Relaxed structures from a DFT study of gaseous C4H2; name: butadiyne

They can include metastable forms and fragments. An ion may have rearranged or come apart. Learned potentials proposed many of the starting structures.

The neutral form of the molecule with SMILES C#CC#C (4 C and 2 H atoms, singlet), relaxed in ωB97X-D3(BJ):
6
pbc="F F F"
C 1.827 0.188 -0.454
C 0.668 0.069 -0.166
C -0.668 -0.069 0.166
C -1.827 -0.188 0.454
H 2.856 0.294 -0.709
H -2.856 -0.294 0.71

The cation of the molecule with SMILES C#CC#C (4 C and 2 H atoms, charge +1, doublet), relaxed in ωB97X-D3(BJ):
6
pbc="F F F"
C 1.831 0.182 -0.448
C 0.644 0.064 -0.158
C -0.644 -0.064 0.158
C -1.831 -0.182 0.448
H 2.871 0.285 -0.703
H -2.871 -0.285 0.703

The anion of the molecule with SMILES C#CC#C (4 C and 2 H atoms, charge -1, doublet), relaxed in ωB97X-D3(BJ):
6
pbc="F F F"
C 1.641 -0.951 -0.342
C 0.603 -0.266 -0.112
C -0.603 0.266 0.112
C -1.641 0.951 0.342
H 2.686 -0.664 -0.424
H -2.686 0.664 0.424

The neutral form of the molecule with SMILES [C]#CC#C (4 C and 1 H atoms, doublet), relaxed in ωB97X-D3(BJ):
5
pbc="F F F"
C 2.442 -0.527 -0.393
C 1.207 -0.261 -0.194
C -0.09 0.019 0.015
C -1.264 0.273 0.204
H -2.295 0.496 0.369

The cation of the molecule with SMILES [C]#CC#C (4 C and 1 H atoms, charge +1, triplet), relaxed in ωB97X-D3(BJ):
5
pbc="F F F"
C 2.477 -0.524 -0.379
C 1.185 -0.25 -0.182
C -0.069 0.015 0.01
C -1.274 0.269 0.195
H -2.319 0.489 0.355

The anion of the molecule with SMILES [C]#CC#C (4 C and 1 H atoms, charge -1, singlet), relaxed in ωB97X-D3(BJ):
5
pbc="F F F"
C 2.432 -0.517 -0.395
C 1.233 -0.262 -0.2
C -0.098 0.021 0.016
C -1.27 0.27 0.207
H -2.297 0.489 0.373

The neutral form of the molecule with SMILES [C]C#C (3 C and 1 H atoms, doublet), relaxed in ωB97X-D3(BJ):
4
pbc="F F F"
C 1.469 0.749 -0.919
C 0.428 0.218 -0.268
C -0.533 -0.272 0.334
H -1.364 -0.695 0.854

The cation of the molecule with SMILES [C]C#C (3 C and 1 H atoms, charge +1, singlet), relaxed in ωB97X-D3(BJ):
4
pbc="F F F"
C 1.242 0.694 -1.239
C 0.359 0.2 -0.362
C -0.445 -0.248 0.444
H -1.157 -0.646 1.157

The anion of the molecule with SMILES [C]C#C (3 C and 1 H atoms, charge -1, triplet), relaxed in ωB97X-D3(BJ):
4
pbc="F F F"
C 1.591 0.707 -0.641
C 0.504 0.188 -0.142
C -0.518 -0.364 0.435
H -1.577 -0.531 0.348
